Relaxed structures from a DFT study of the aqueous cleavage of the Si-Si bond of SiH2(OH)-SiH2OH (a cluster model of silicon) by F⁻; 3 further explicit waters

They can include metastable forms and fragments. Learned potentials proposed many of the starting structures.

The reactants' complex (1 F, 12 H, 5 O and 2 Si atoms, charge -1, singlet), relaxed in B3LYP-D4 in a continuum of water:
20
pbc="F F F"
O -2.051 0.921 0.712
Si -0.647 1.697 1.11
Si 1.009 0.263 1.988
O 1.518 -0.892 0.903
F -1.898 -0.842 -1.104
O -0.335 0.437 -2.74
O 2.217 0.113 -1.654
O -0.312 -2.551 -0.041
H -2.01 0.212 -0.007
H -0.092 2.434 -0.064
H -1.002 2.706 2.146
H 2.22 1.052 2.339
H 0.511 -0.39 3.234
H 0.832 -1.55 0.579
H -0.959 -0.047 -2.129
H -0.591 1.369 -2.668
H 2.039 -0.241 -0.759
H 1.321 0.242 -2.043
H -0.974 -1.922 -0.459
H -0.799 -3.011 0.659

The products' complex (1 F, 12 H, 5 O and 2 Si atoms, charge -1, singlet), relaxed in B3LYP-D4 in a continuum of water:
20
pbc="F F F"
O -0.179 -0.931 0.656
Si 0.542 -1.928 1.662
Si 1.745 2.079 0.217
O 0.204 1.591 0.543
F 1.831 -2.656 0.945
O -2.679 -0.82 -0.247
O -1.674 1.445 -1.599
O 0.393 -0.719 -2.021
H -1.032 1.673 -0.895
H -0.31 -3.069 2.084
H 1.137 -1.255 2.846
H 2.718 1.031 0.621
H 1.925 2.363 -1.231
H 0.054 0.58 0.628
H -2.818 -1.571 -0.842
H -1.759 -0.95 0.122
H -0.215 0.023 -2.191
H -2.153 0.679 -1.213
H 0.25 -0.891 -1.058
H 2.019 3.326 0.973

An intermediate (1 F, 12 H, 5 O and 2 Si atoms, charge -1, singlet), relaxed in B3LYP-D4 in a continuum of water:
20
pbc="F F F"
O 0.589 -0.118 1.57
Si -0.06 1.595 1.413
Si -0.114 1.552 -0.939
O 0.432 0.165 -1.721
F -0.71 3.278 1.159
O -1.34 -1.908 -1.943
O -1.289 -2.031 0.894
O 2.344 -1.009 -0.203
H -0.617 -1.342 1.117
H 1.099 2.178 2.152
H -1.272 1.281 2.225
H 0.656 2.716 -1.472
H -1.507 1.725 -1.438
H 1.191 -0.303 -1.284
H -0.726 -1.133 -1.951
H -2.178 -1.567 -2.289
H -1.349 -2.014 -0.085
H 0.814 -0.35 2.484
H 1.752 -0.739 0.557
H 2.283 -1.976 -0.244

An intermediate (1 F, 12 H, 5 O and 2 Si atoms, charge -1, singlet), relaxed in B3LYP-D4 in a continuum of water:
20
pbc="F F F"
O -2.486 0.648 0.523
Si -2.374 0.835 -1.08
Si -0.51 -1.431 1.91
O 1.113 -1.267 1.24
F -1.356 2.072 -1.435
O 2.008 1.38 1.265
O 1.271 -1.013 -1.466
O 1.528 1.728 -1.511
H -1.832 -0.031 1.002
H -3.674 1.254 -1.637
H -1.792 -0.341 -1.757
H -0.2 -1.445 3.405
H -0.724 -2.937 1.77
H 1.874 1.613 0.321
H 1.2 -1.152 -0.486
H 1.718 0.441 1.31
H 0.403 -1.263 -1.817
H 1.783 -1.883 1.575
H 1.439 0.746 -1.579
H 0.612 2.048 -1.554

A reactant or product on its own (6 H, 2 O and 2 Si atoms, singlet), relaxed in B3LYP-D4 in a continuum of water:
10
pbc="F F F"
O 0.184 1.76 1.407
Si 0.447 0.121 1.236
Si -0.037 -0.64 -0.936
O -1.644 -0.289 -1.219
H 0.622 2.364 0.788
H -0.447 -0.508 2.238
H 1.857 -0.229 1.565
H 0.211 -2.105 -1.042
H 0.825 0.032 -1.949
H -2.019 -0.505 -2.087
